Relaxed structures from a DFT study of these cases:
- Al on In's site with added H near the interface of amorphous Al2O3 on bixbyite In2O3(001)
- Al on In's site near the interface of amorphous Al2O3 on bixbyite In2O3(001)

They can include metastable forms and reference structures, such as a clean host or a free molecule. Learned potentials proposed many of the starting structures, and made any amorphous part.

A periodic cell (Al45HIn47O138, charge +1), relaxed in r2SCAN:
231
Lattice="10.1571 0 0 0 10.1571 0 0 0 26.5713" pbc="T T T"
O 9.582 3.171 0.01
O 6.545 3.991 0.156
O 1.954 4.535 0.205
O 3.867 9.415 0.344
In 2.647 7.716 0.91
In 0.083 4.941 1.021
In 0.197 9.796 1.072
In 7.876 2.659 1.151
In 2.7 2.796 1.176
In 5.288 5.388 1.173
In 7.579 7.708 1.152
In 5.261 0.529 1.267
O 9.302 1.205 2.126
O 1.176 6.405 2.128
O 4.185 4.009 2.228
O 6.297 9.065 2.18
O 3.977 6.763 2.308
O 1.702 9.129 2.422
O 3.64 1.323 2.547
O 8.755 4.115 2.499
O 6.74 6.284 2.526
O 9.045 8.626 2.492
O 6.489 1.701 2.655
O 1.376 3.598 2.657
In 7.812 0.095 3.336
In 2.638 5.218 3.289
In 0.482 7.731 3.634
In 4.899 2.678 3.744
In 9.978 2.661 3.674
In 5.476 7.703 3.654
In 2.626 0.149 3.971
In 7.771 5.182 4.053
O 1.328 1.685 4.85
O 9.108 6.772 4.784
O 3.991 8.726 4.752
O 8.741 1.241 4.89
O 6.433 3.639 4.855
O 3.646 4.146 4.912
O 1.726 6.333 4.877
O 6.749 9.174 4.923
O 1.23 9.088 5.234
O 4.085 1.361 5.284
O 9.195 3.994 5.294
O 6.319 6.44 5.273
In 7.808 7.794 6.146
In 0.128 0.47 6.245
In 7.783 2.625 6.249
In 2.663 2.713 6.217
In 5.22 4.875 6.246
In 0.149 5.568 6.217
In 2.669 7.759 6.196
In 5.207 10.012 6.16
O 6.481 1.15 7.241
O 1.245 4.031 7.222
O 4.091 6.434 7.215
O 9.051 9.198 7.2
O 8.695 6.395 7.54
O 3.728 9.216 7.527
O 1.696 1.266 7.577
O 6.814 4.058 7.556
O 1.321 6.825 7.64
O 4.037 3.635 7.673
O 9.032 1.599 7.794
O 6.615 8.803 8.006
In 2.666 5.217 8.44
Al 7.815 0.26 8.453
H 7.003 8.129 8.601
In 9.924 7.841 8.727
In 0.472 2.678 8.776
In 5.612 2.655 8.759
In 4.73 7.778 8.804
In 2.677 0.187 9.102
In 7.769 5.237 9.076
O 6.907 1.231 9.815
O 6.407 6.856 9.768
O 8.655 9.346 9.801
O 4.048 1.731 9.915
O 9.124 3.705 9.854
O 1.307 8.779 9.86
O 1.704 4.123 9.986
O 3.596 6.367 9.991
O 6.367 4.068 10.286
O 9.175 6.487 10.302
O 4.041 9.158 10.327
O 1.271 1.379 10.352
In 7.806 2.71 11.241
In 5.213 0.537 11.288
In 0.135 4.915 11.3
In 5.252 5.609 11.289
In 2.638 7.838 11.326
In 7.72 7.831 11.257
In 0.088 10.029 11.26
In 2.684 2.696 11.352
O 4.135 4.053 12.168
O 6.281 9.151 12.197
O 1.218 6.457 12.341
O 9.181 1.399 12.358
O 6.414 1.831 12.56
O 8.753 4.14 12.626
O 6.803 6.39 12.572
O 9.085 8.793 12.585
O 1.653 9.233 12.642
O 4.021 6.894 12.676
O 3.626 1.327 12.827
O 1.362 3.68 12.754
In 7.665 0.167 13.413
In 2.725 5.294 13.401
In 4.933 2.772 13.828
In 0.388 7.785 13.796
In 9.991 2.765 13.927
In 5.498 7.769 13.928
In 7.882 5.338 14.146
In 2.542 0.112 14.269
O 3.881 4.317 14.821
O 6.978 8.981 14.844
O 8.922 7.016 14.865
O 4.151 9.097 14.982
O 5.818 1.277 15.141
O 1.066 1.466 15.094
O 6.727 3.598 15.052
O 8.681 1.154 15.177
O 6.121 6.174 15.238
O 2.135 6.326 15.238
O 9.362 4.204 15.353
O 1.1 8.959 15.418
Al 7.26 2.034 15.774
Al 7.991 8.107 15.925
Al 4.77 0.213 16.049
Al 10.138 0.214 16.096
Al 6.012 4.748 16.229
O 3.347 1.233 16.277
Al 3.098 4.983 16.295
O 1.638 3.932 16.437
Al 1.72 7.352 16.665
Al 1.911 2.145 16.76
Al 0.078 4.807 16.754
O 9.121 9.091 16.903
O 4.641 4.108 17.151
O 0.172 6.54 17.227
O 7.035 7.641 17.325
O 7.465 4.894 17.36
O 0.611 1.124 17.541
O 7.325 2.111 17.535
O 5.642 9.997 17.501
O 3.028 6.251 17.594
O 1.437 8.581 17.976
Al 9.838 8.143 18.327
Al 8.015 3.515 18.417
O 9.788 3.99 18.369
Al 7.461 6.326 18.374
O 2.417 2.832 18.519
Al 5.865 8.439 18.462
Al 4.145 3.239 18.599
Al 6.523 0.88 18.697
O 4.18 8.23 18.928
O 5.947 6.514 19.224
Al 0.723 0.727 19.283
Al 3.788 6.427 19.3
Al 2.574 8.771 19.29
O 4.996 1.831 19.375
O 8.77 6.978 19.411
Al 1.09 3.603 19.477
O 6.825 9.435 19.553
O 9.725 9.529 19.613
O 6.901 3.938 19.698
O 4.199 4.594 19.712
O 2.419 0.293 19.775
O 7.694 1.47 20.016
O 2.184 7.266 20.106
O 0.265 2.192 20.207
O 1.815 4.731 20.636
Al 5.896 5.3 20.6
Al 8.211 9.878 20.651
Al 3.931 1.016 20.774
Al 6.496 2.581 20.912
O 4.379 6.369 21.189
Al 8.497 6.837 21.225
Al 1.55 6.327 21.443
O 3.087 2.434 21.534
Al 3.62 4.224 21.501
Al 9.316 2.299 21.648
O 5.553 1.223 21.731
O 7.253 5.732 21.687
O 5.439 3.941 21.782
O 7.848 8.417 21.788
O 3.73 9.496 21.771
O 9.995 6.183 21.944
O 9.144 0.557 22.033
O 7.785 2.999 22.082
Al 4 7.737 22.218
O 0.22 3.405 22.588
O 2.355 7.309 22.746
Al 1.901 2.81 22.936
O 1.465 0.942 22.959
Al 6.904 4.236 23.08
O 2.813 4.467 23.088
Al 2.919 10.15 23.192
Al 6.922 8.313 23.348
Al 10.136 0.055 23.404
Al 9.944 4.994 23.363
Al 5.71 1.186 23.48
O 5.205 7.76 23.528
O 0.103 8.546 23.939
O 6.879 10.026 23.998
O 4.086 0.915 24.124
O 8.416 4.7 24.125
O 6.159 2.728 24.168
O 6.099 5.394 24.16
O 7.941 7.387 24.425
O 0.874 5.85 24.499
Al 1.741 7.639 24.474
O 2.511 9.286 24.621
O 1.696 3.008 24.71
O 9.468 1.012 24.8
Al 4.847 6.378 24.907
Al 2.418 4.785 25.036
Al 7.489 5.802 25.239
Al 7.9 0.33 25.399
O 3.137 6.774 25.353
Al 9.441 7.769 25.394
Al 0.452 2.176 25.613
Al 5.325 3.22 25.638
O 4.213 4.603 25.581
Al 3.217 0.415 25.746
O 6.052 6.748 26.292
O 0.872 8.045 26.314
O 8.596 9.125 26.332
O 4.229 1.952 26.446
O 6.92 1.152 26.545
O 8.793 6.323 26.526
O 1.576 1.084 26.565

A periodic cell (Al45HIn47O138, charge +1), relaxed in r2SCAN:
231
Lattice="10.1571 0 0 0 10.1571 0 0 0 26.5713" pbc="T T T"
O 9.598 3.227 0.004
O 6.483 4.023 0.145
O 1.963 4.528 0.282
O 3.875 9.483 0.364
In 2.676 7.777 0.949
In 7.876 2.698 1.126
In 0.079 4.97 1.077
In 7.591 7.758 1.144
In 0.212 9.84 1.067
In 2.705 2.79 1.237
In 5.289 0.58 1.259
In 5.344 5.436 1.259
O 9.315 1.245 2.114
O 1.191 6.44 2.148
O 4.2 4.039 2.243
O 6.304 9.101 2.158
O 3.999 6.799 2.345
O 1.711 9.174 2.434
O 8.743 4.138 2.505
O 6.784 6.341 2.55
O 9.061 8.665 2.479
O 3.662 1.344 2.572
O 6.506 1.743 2.645
O 1.376 3.629 2.696
In 7.823 0.125 3.328
In 2.651 5.248 3.309
In 0.466 7.765 3.645
In 9.98 2.675 3.688
In 5.503 7.761 3.675
In 4.918 2.687 3.77
In 2.655 0.161 4.008
In 7.788 5.222 4.081
O 9.098 6.818 4.822
O 4 8.739 4.78
O 8.75 1.264 4.889
O 1.341 1.695 4.86
O 6.447 3.669 4.86
O 3.653 4.154 4.921
O 1.719 6.353 4.884
O 6.77 9.199 4.884
O 1.215 9.105 5.239
O 4.12 1.354 5.317
O 9.207 4.017 5.299
O 6.314 6.457 5.279
In 2.679 2.714 6.224
In 5.223 4.896 6.247
In 0.159 5.592 6.223
In 2.651 7.779 6.194
In 7.748 7.821 6.214
In 5.257 9.989 6.232
In 0.119 0.484 6.254
In 7.795 2.648 6.253
O 6.481 1.237 7.246
O 1.256 4.047 7.226
O 4.081 6.452 7.204
O 9.039 9.216 7.231
O 3.625 9.25 7.52
O 1.69 1.287 7.584
O 6.823 4.086 7.559
O 8.725 6.392 7.552
O 4.046 3.656 7.679
O 1.333 6.835 7.667
O 9.029 1.602 7.796
O 6.491 8.838 7.82
Al 7.77 0.205 8.42
In 2.685 5.231 8.443
In 5.613 2.663 8.747
In 9.921 7.846 8.735
In 4.728 7.856 8.72
In 0.481 2.679 8.762
H 6.932 7.651 8.919
In 2.659 0.194 9.109
In 7.848 5.187 9.056
O 6.58 6.99 9.582
O 6.888 1.22 9.821
O 8.629 9.321 9.817
O 4.047 1.733 9.915
O 9.138 3.669 9.87
O 1.304 8.77 9.885
O 1.725 4.135 9.993
O 3.721 6.378 9.975
O 6.38 4.127 10.274
O 9.188 6.467 10.32
O 4.049 9.155 10.318
O 1.26 1.375 10.359
In 7.793 2.688 11.241
In 5.22 0.528 11.281
In 0.142 4.892 11.306
In 5.205 5.544 11.335
In 2.663 7.825 11.321
In 7.775 7.84 11.295
In 0.092 10.021 11.273
In 2.678 2.668 11.356
O 4.121 3.999 12.19
O 6.286 9.132 12.203
O 1.232 6.437 12.331
O 9.164 1.38 12.362
O 6.784 6.373 12.494
O 6.404 1.82 12.574
O 8.734 4.12 12.608
O 9.105 8.799 12.619
O 1.667 9.201 12.649
O 1.341 3.65 12.747
O 4.013 6.856 12.688
O 3.625 1.286 12.824
In 7.65 0.154 13.438
In 2.7 5.257 13.407
In 0.404 7.754 13.803
In 4.908 2.709 13.872
In 9.979 2.726 13.922
In 5.498 7.752 13.921
In 7.861 5.305 14.115
In 2.557 0.068 14.278
O 3.81 4.238 14.815
O 8.901 6.988 14.82
O 6.983 8.94 14.856
O 4.155 9.037 14.986
O 1.058 1.412 15.072
O 6.701 3.555 15.069
O 8.677 1.129 15.188
O 5.826 1.203 15.163
O 6.111 6.121 15.187
O 2.132 6.294 15.237
O 9.324 4.173 15.313
O 1.104 8.911 15.439
Al 7.25 1.997 15.787
Al 8.002 8.065 15.94
Al 4.781 0.128 16.079
Al 10.138 0.174 16.094
O 3.357 1.181 16.227
Al 6.032 4.739 16.243
Al 3.051 4.92 16.291
O 1.586 3.869 16.392
Al 1.919 2.094 16.72
Al 0.038 4.77 16.711
Al 1.667 7.296 16.673
O 9.129 9.062 16.913
O 4.634 4.101 17.117
O 0.093 6.506 17.171
O 7.051 7.582 17.334
O 7.464 4.868 17.376
O 0.639 1.075 17.526
O 7.293 2.057 17.547
O 2.838 6.115 17.635
O 5.579 9.889 17.57
O 1.456 8.498 18.021
O 9.76 3.932 18.304
O 2.453 2.788 18.45
Al 7.996 3.464 18.413
Al 7.593 6.312 18.395
Al 9.857 8.143 18.364
Al 4.177 3.203 18.561
Al 5.852 8.286 18.571
Al 6.507 0.806 18.714
O 4.137 7.992 18.964
Al 0.759 0.71 19.273
Al 1.095 3.595 19.348
O 5.008 1.807 19.371
Al 3.354 6.218 19.398
O 6.21 6.59 19.391
O 8.901 6.953 19.443
Al 2.598 8.716 19.35
O 6.821 9.397 19.589
O 9.738 9.542 19.603
O 6.93 3.913 19.716
O 4.286 4.565 19.66
O 2.459 0.27 19.759
O 7.713 1.445 20.027
O 0.305 2.199 20.166
O 1.877 4.885 20.252
O 2.108 7.329 20.302
Al 5.946 5.321 20.598
Al 8.234 9.838 20.659
Al 3.939 1.015 20.775
Al 6.501 2.569 20.916
O 4.298 6.272 21.213
Al 8.572 6.787 21.254
Al 3.701 4.243 21.427
O 3.108 2.48 21.514
Al 9.281 2.276 21.571
Al 1.665 6.171 21.64
O 5.547 1.228 21.733
O 7.312 5.683 21.738
O 5.458 3.948 21.792
O 7.903 8.377 21.799
O 3.745 9.504 21.777
O 9.178 0.543 22.015
O 10.056 6.124 22.006
O 7.771 2.955 22.102
Al 3.997 7.726 22.198
O 0.162 3.396 22.512
O 2.507 4.682 22.698
Al 1.841 2.865 22.826
O 2.407 7.356 22.866
O 1.499 0.982 22.956
Al 6.946 4.242 23.086
Al 2.943 0.005 23.208
Al 6.952 8.3 23.345
Al 0.009 0.086 23.403
Al 9.965 4.963 23.407
Al 5.741 1.194 23.48
O 5.227 7.744 23.497
O 0.119 8.583 23.964
O 6.91 10.028 23.986
O 4.119 0.931 24.13
O 6.177 2.735 24.173
O 8.441 4.676 24.175
O 6.13 5.395 24.18
O 7.957 7.385 24.445
Al 1.764 7.713 24.539
O 1.67 3.161 24.612
O 0.861 5.885 24.572
O 2.509 9.357 24.665
O 9.497 1.063 24.789
Al 4.84 6.371 24.895
Al 2.336 4.88 25.163
O 4.119 4.596 25.327
Al 7.501 5.803 25.262
Al 7.93 0.36 25.383
Al 9.457 7.783 25.402
O 3.142 6.821 25.458
Al 0.476 2.26 25.578
Al 5.28 3.278 25.583
Al 3.24 0.48 25.755
O 6.03 6.744 26.303
O 0.882 8.088 26.341
O 8.614 9.155 26.321
O 4.23 2.014 26.447
O 1.599 1.179 26.539
O 6.952 1.173 26.539
O 8.796 6.346 26.555

A periodic cell (Al45HIn47O138, net moment 1 μB), relaxed in r2SCAN:
231
Lattice="10.1571 0 0 0 10.1571 0 0 0 26.5713" pbc="T T T"
O 6.478 4.03 0.131
O 1.946 4.524 0.258
O 3.873 9.478 0.351
In 2.666 7.775 0.942
In 7.864 2.696 1.122
In 0.073 4.964 1.079
In 0.197 9.843 1.067
In 2.691 2.796 1.228
In 7.588 7.76 1.159
In 5.275 0.577 1.266
In 5.337 5.441 1.254
O 9.3 1.247 2.11
O 1.191 6.444 2.133
O 4.184 4.046 2.224
O 6.298 9.105 2.184
O 3.992 6.803 2.332
O 1.702 9.18 2.42
O 3.642 1.351 2.549
O 8.731 4.136 2.488
O 6.771 6.342 2.546
O 9.054 8.67 2.488
O 6.491 1.747 2.641
O 1.359 3.639 2.682
In 7.812 0.133 3.343
In 2.643 5.254 3.314
In 0.485 7.768 3.641
In 9.966 2.679 3.69
In 5.476 7.755 3.684
In 4.898 2.707 3.757
In 2.617 0.182 3.994
In 7.773 5.205 4.065
O 6.429 3.686 4.842
O 9.116 6.789 4.772
O 3.974 8.766 4.758
O 8.729 1.266 4.899
O 1.31 1.702 4.859
O 3.64 4.165 4.915
O 1.729 6.371 4.886
O 6.756 9.197 4.942
O 4.059 1.384 5.27
O 9.194 4.017 5.29
O 6.316 6.474 5.281
O 1.194 9.106 5.258
In 7.824 7.785 6.133
In 2.654 2.725 6.232
In 0.161 5.584 6.223
In 2.67 7.793 6.224
In 5.209 10.059 6.166
In 0.096 0.481 6.265
In 7.772 2.672 6.261
In 5.212 4.9 6.254
O 6.394 1.327 7.189
O 1.235 4.039 7.231
O 4.096 6.453 7.22
O 8.937 9.221 7.253
O 8.707 6.414 7.535
O 3.734 9.216 7.545
O 1.685 1.263 7.585
O 6.812 4.129 7.556
O 4.021 3.662 7.681
O 1.319 6.841 7.651
O 9.031 1.604 7.808
O 6.405 9.18 8.239
Al 7.905 0.25 8.526
In 2.66 5.231 8.45
H 5.801 9.868 8.561
In 0.481 2.681 8.791
In 5.611 2.691 8.757
In 4.794 7.73 8.821
In 9.917 7.84 8.75
In 2.68 0.169 9.106
In 7.772 5.256 9.085
O 6.93 1.241 9.817
O 6.403 6.804 9.81
O 4.065 1.719 9.919
O 9.126 3.707 9.857
O 1.321 8.767 9.878
O 8.721 9.37 9.855
O 1.71 4.119 9.998
O 3.602 6.353 10.004
O 6.377 4.046 10.3
O 9.18 6.491 10.311
O 4.063 9.146 10.334
O 1.284 1.372 10.366
In 7.809 2.697 11.245
In 7.706 7.844 11.223
In 5.206 0.535 11.319
In 0.135 4.908 11.301
In 5.263 5.587 11.299
In 2.655 7.823 11.326
In 0.117 10.023 11.292
In 2.696 2.687 11.353
O 4.15 4.029 12.18
O 6.284 9.144 12.213
O 9.188 1.386 12.38
O 1.22 6.441 12.35
O 6.426 1.813 12.592
O 8.752 4.127 12.623
O 6.811 6.394 12.582
O 9.08 8.779 12.596
O 4.026 6.874 12.688
O 1.663 9.206 12.665
O 3.632 1.301 12.84
O 1.363 3.662 12.755
In 7.676 0.141 13.426
In 2.729 5.275 13.391
In 0.375 7.764 13.791
In 4.931 2.739 13.854
In 9.997 2.745 13.919
In 5.515 7.75 13.925
In 7.872 5.324 14.131
In 2.563 0.071 14.284
O 3.825 4.251 14.817
O 8.911 6.999 14.868
O 6.98 8.966 14.875
O 4.16 9.043 14.997
O 1.065 1.42 15.084
O 6.719 3.57 15.076
O 8.683 1.127 15.201
O 5.811 1.235 15.186
O 6.111 6.147 15.239
O 2.143 6.292 15.248
O 9.338 4.181 15.329
O 1.101 8.91 15.444
Al 7.255 2.002 15.785
Al 7.995 8.084 15.952
Al 4.783 0.138 16.084
Al 10.137 0.182 16.096
Al 6.03 4.742 16.247
O 3.352 1.172 16.263
Al 3.059 4.936 16.286
O 1.6 3.876 16.416
Al 1.919 2.096 16.725
Al 0.054 4.783 16.72
Al 1.676 7.315 16.661
O 9.132 9.07 16.929
O 4.638 4.098 17.123
O 0.115 6.515 17.197
O 7.464 4.877 17.387
O 7.057 7.604 17.355
O 0.632 1.084 17.533
O 7.302 2.063 17.552
O 2.859 6.13 17.639
O 5.582 9.898 17.579
O 1.465 8.513 18.021
O 9.764 3.942 18.316
Al 7.999 3.475 18.411
Al 7.586 6.32 18.399
Al 9.867 8.135 18.361
O 2.453 2.782 18.468
Al 4.174 3.204 18.559
Al 5.854 8.299 18.576
Al 6.515 0.814 18.714
O 4.143 8.008 18.983
Al 0.756 0.707 19.272
O 5.014 1.816 19.38
Al 1.095 3.59 19.355
Al 3.375 6.233 19.393
O 6.202 6.592 19.396
O 8.897 6.953 19.448
Al 2.595 8.72 19.354
O 6.819 9.406 19.6
O 9.742 9.535 19.612
O 6.931 3.911 19.72
O 4.285 4.569 19.659
O 2.457 0.273 19.766
O 7.719 1.448 20.037
O 0.301 2.193 20.168
O 1.879 4.868 20.274
O 2.104 7.321 20.293
Al 5.941 5.315 20.597
Al 8.236 9.835 20.661
Al 3.934 1.017 20.774
Al 6.489 2.568 20.914
O 4.29 6.273 21.214
Al 8.564 6.785 21.253
Al 3.684 4.246 21.421
O 3.1 2.479 21.515
Al 9.263 2.272 21.56
Al 1.659 6.17 21.636
O 5.539 1.225 21.735
O 7.306 5.681 21.737
O 5.446 3.947 21.789
O 7.897 8.373 21.8
O 3.738 9.503 21.776
O 9.169 0.541 22.018
O 10.049 6.121 22.001
O 7.758 2.952 22.106
Al 3.989 7.727 22.197
O 0.149 3.395 22.503
O 2.503 4.682 22.71
Al 1.828 2.862 22.819
O 1.488 0.978 22.948
O 2.394 7.36 22.857
Al 6.934 4.24 23.087
Al 2.933 0.004 23.204
Al 6.944 8.297 23.345
Al 0 0.085 23.403
Al 9.952 4.96 23.402
Al 5.732 1.192 23.48
O 5.219 7.745 23.492
O 0.105 8.58 23.958
O 6.901 10.025 23.984
O 4.109 0.928 24.124
O 6.166 2.735 24.17
O 8.429 4.675 24.172
O 6.121 5.397 24.172
O 7.949 7.379 24.441
Al 1.75 7.712 24.536
O 1.655 3.154 24.601
O 0.849 5.883 24.56
O 2.497 9.357 24.659
O 9.486 1.061 24.786
Al 4.829 6.367 24.891
Al 2.326 4.876 25.142
O 4.11 4.593 25.315
Al 7.488 5.8 25.266
Al 7.92 0.357 25.383
O 3.131 6.818 25.441
Al 9.445 7.778 25.401
Al 0.466 2.257 25.574
Al 5.269 3.276 25.581
Al 3.232 0.48 25.752
O 6.019 6.746 26.293
O 0.873 8.084 26.328
O 8.603 9.151 26.318
O 4.221 2.013 26.437
O 1.591 1.176 26.527
O 6.937 1.169 26.533
O 9.585 3.225 26.564
O 8.784 6.346 26.552

A periodic cell (Al45HIn47O138, net moment 1 μB), relaxed in r2SCAN:
231
Lattice="10.1571 0 0 0 10.1571 0 0 0 26.5713" pbc="T T T"
O 6.484 4.036 0.131
O 1.95 4.527 0.262
O 3.877 9.482 0.352
In 2.669 7.778 0.945
In 7.869 2.701 1.125
In 0.076 4.968 1.083
In 0.201 9.845 1.068
In 2.696 2.799 1.231
In 7.593 7.76 1.161
In 5.282 0.579 1.265
In 5.343 5.444 1.258
O 9.305 1.251 2.11
O 1.194 6.447 2.136
O 4.191 4.047 2.227
O 6.303 9.105 2.178
O 3.997 6.805 2.335
O 1.708 9.181 2.416
O 8.734 4.14 2.496
O 6.78 6.34 2.549
O 9.059 8.672 2.487
O 3.653 1.354 2.556
O 6.498 1.75 2.64
O 1.365 3.641 2.684
In 7.817 0.134 3.341
In 2.648 5.257 3.315
In 0.483 7.769 3.646
In 9.972 2.683 3.692
In 5.49 7.753 3.686
In 4.91 2.709 3.76
In 2.633 0.177 3.991
In 7.779 5.209 4.082
O 9.112 6.801 4.79
O 3.986 8.76 4.764
O 8.743 1.265 4.896
O 1.331 1.707 4.854
O 6.441 3.665 4.865
O 3.653 4.17 4.917
O 1.724 6.363 4.887
O 6.753 9.207 4.927
O 1.228 9.111 5.237
O 4.092 1.391 5.29
O 9.199 4.015 5.298
O 6.322 6.466 5.283
In 2.663 2.734 6.229
In 0.153 5.59 6.231
In 2.669 7.783 6.213
In 7.81 7.82 6.159
In 5.205 10.039 6.179
In 0.129 0.487 6.259
In 7.787 2.644 6.268
In 5.223 4.9 6.263
O 1.241 4.046 7.231
O 4.09 6.452 7.226
O 9.051 9.216 7.217
O 6.484 1.169 7.259
O 8.695 6.409 7.548
O 3.73 9.234 7.543
O 1.696 1.28 7.585
O 6.812 4.072 7.566
O 4.035 3.651 7.683
O 1.324 6.842 7.654
O 9.03 1.611 7.809
O 6.62 8.826 8.034
Al 7.815 0.269 8.468
In 2.663 5.229 8.452
H 7.011 8.142 8.614
In 9.924 7.85 8.74
In 0.473 2.688 8.786
In 5.606 2.662 8.768
In 4.732 7.788 8.815
In 2.674 0.193 9.113
In 7.77 5.244 9.084
O 6.903 1.231 9.835
O 6.405 6.857 9.78
O 8.656 9.355 9.819
O 4.047 1.733 9.929
O 9.118 3.707 9.865
O 1.305 8.784 9.881
O 1.705 4.127 10
O 3.596 6.372 10.004
O 6.367 4.066 10.297
O 9.173 6.494 10.316
O 4.039 9.16 10.345
O 1.266 1.382 10.366
In 5.214 0.535 11.298
In 7.798 2.705 11.25
In 0.13 4.913 11.303
In 5.245 5.602 11.289
In 2.635 7.835 11.336
In 7.714 7.833 11.26
In 0.084 10.032 11.27
In 2.684 2.693 11.361
O 4.14 4.041 12.179
O 6.274 9.144 12.219
O 9.173 1.391 12.377
O 1.211 6.45 12.356
O 6.414 1.821 12.591
O 8.743 4.133 12.626
O 6.794 6.388 12.578
O 9.074 8.794 12.598
O 4.015 6.885 12.689
O 1.643 9.222 12.664
O 3.624 1.309 12.841
O 1.353 3.671 12.759
In 7.659 0.153 13.431
In 2.723 5.282 13.394
In 0.37 7.777 13.795
In 4.921 2.744 13.852
In 9.988 2.748 13.921
In 5.501 7.757 13.93
In 7.864 5.326 14.135
In 2.556 0.081 14.28
O 3.821 4.259 14.819
O 8.902 7.007 14.862
O 6.972 8.97 14.876
O 4.149 9.051 15.001
O 1.058 1.427 15.086
O 6.712 3.575 15.078
O 8.676 1.135 15.201
O 5.808 1.238 15.184
O 6.106 6.153 15.24
O 9.332 4.187 15.332
O 2.142 6.3 15.251
O 1.097 8.918 15.446
Al 7.248 2.009 15.787
Al 7.989 8.089 15.952
Al 4.776 0.146 16.086
Al 10.132 0.188 16.097
Al 6.024 4.748 16.248
O 3.348 1.183 16.264
Al 3.054 4.942 16.288
O 1.596 3.883 16.417
Al 1.914 2.103 16.727
Al 0.05 4.788 16.721
Al 1.673 7.321 16.664
O 9.127 9.076 16.928
O 4.632 4.104 17.125
O 0.109 6.521 17.195
O 7.458 4.883 17.388
O 7.052 7.609 17.356
O 0.628 1.09 17.535
O 7.297 2.069 17.554
O 2.854 6.136 17.643
O 5.577 9.905 17.579
O 1.459 8.518 18.023
O 9.76 3.948 18.317
Al 7.995 3.481 18.412
Al 7.582 6.326 18.4
Al 9.861 8.142 18.361
O 2.447 2.788 18.47
Al 4.169 3.209 18.561
Al 5.849 8.305 18.577
Al 6.51 0.819 18.716
O 4.138 8.014 18.983
Al 0.753 0.713 19.274
O 5.01 1.82 19.381
Al 1.091 3.597 19.357
Al 3.374 6.24 19.396
O 6.197 6.597 19.396
O 8.893 6.958 19.448
Al 2.591 8.726 19.357
O 6.815 9.411 19.601
O 9.738 9.541 19.613
O 6.927 3.917 19.721
O 4.281 4.574 19.661
O 2.453 0.278 19.768
O 7.715 1.452 20.038
O 0.297 2.2 20.17
O 1.876 4.872 20.278
O 2.101 7.326 20.295
Al 5.938 5.321 20.599
Al 8.232 9.841 20.662
Al 3.932 1.022 20.777
Al 6.488 2.573 20.916
O 4.289 6.279 21.215
Al 8.563 6.791 21.255
Al 3.682 4.25 21.423
O 3.099 2.484 21.517
Al 9.264 2.278 21.565
Al 1.658 6.175 21.64
O 5.538 1.23 21.736
O 7.304 5.686 21.737
O 5.444 3.952 21.79
O 7.896 8.379 21.802
O 3.737 9.508 21.777
O 9.168 0.547 22.019
O 10.048 6.126 22.003
O 7.757 2.958 22.106
Al 3.989 7.732 22.2
O 0.149 3.4 22.506
O 2.504 4.686 22.713
Al 1.829 2.867 22.822
O 1.488 0.983 22.949
O 2.394 7.365 22.86
Al 6.934 4.245 23.088
Al 2.932 0.008 23.206
Al 6.945 8.301 23.347
Al 0 0.089 23.405
Al 9.952 4.965 23.405
Al 5.733 1.196 23.482
O 5.219 7.75 23.494
O 0.106 8.585 23.959
O 6.903 10.03 23.986
O 4.11 0.933 24.126
O 6.166 2.74 24.17
O 8.429 4.678 24.174
O 6.121 5.402 24.173
O 7.949 7.382 24.442
Al 1.751 7.717 24.539
O 1.658 3.158 24.603
O 0.85 5.887 24.562
O 2.498 9.361 24.662
O 9.488 1.066 24.788
Al 4.83 6.371 24.894
Al 2.328 4.88 25.145
O 4.112 4.597 25.318
Al 7.488 5.802 25.269
Al 7.923 0.361 25.385
O 3.132 6.821 25.443
Al 9.446 7.781 25.402
Al 0.469 2.262 25.578
Al 5.272 3.28 25.584
Al 3.234 0.484 25.754
O 6.021 6.749 26.295
O 0.875 8.085 26.328
O 8.605 9.155 26.319
O 4.225 2.017 26.44
O 1.595 1.181 26.53
O 6.941 1.177 26.533
O 9.588 3.23 26.567
O 8.786 6.349 26.553
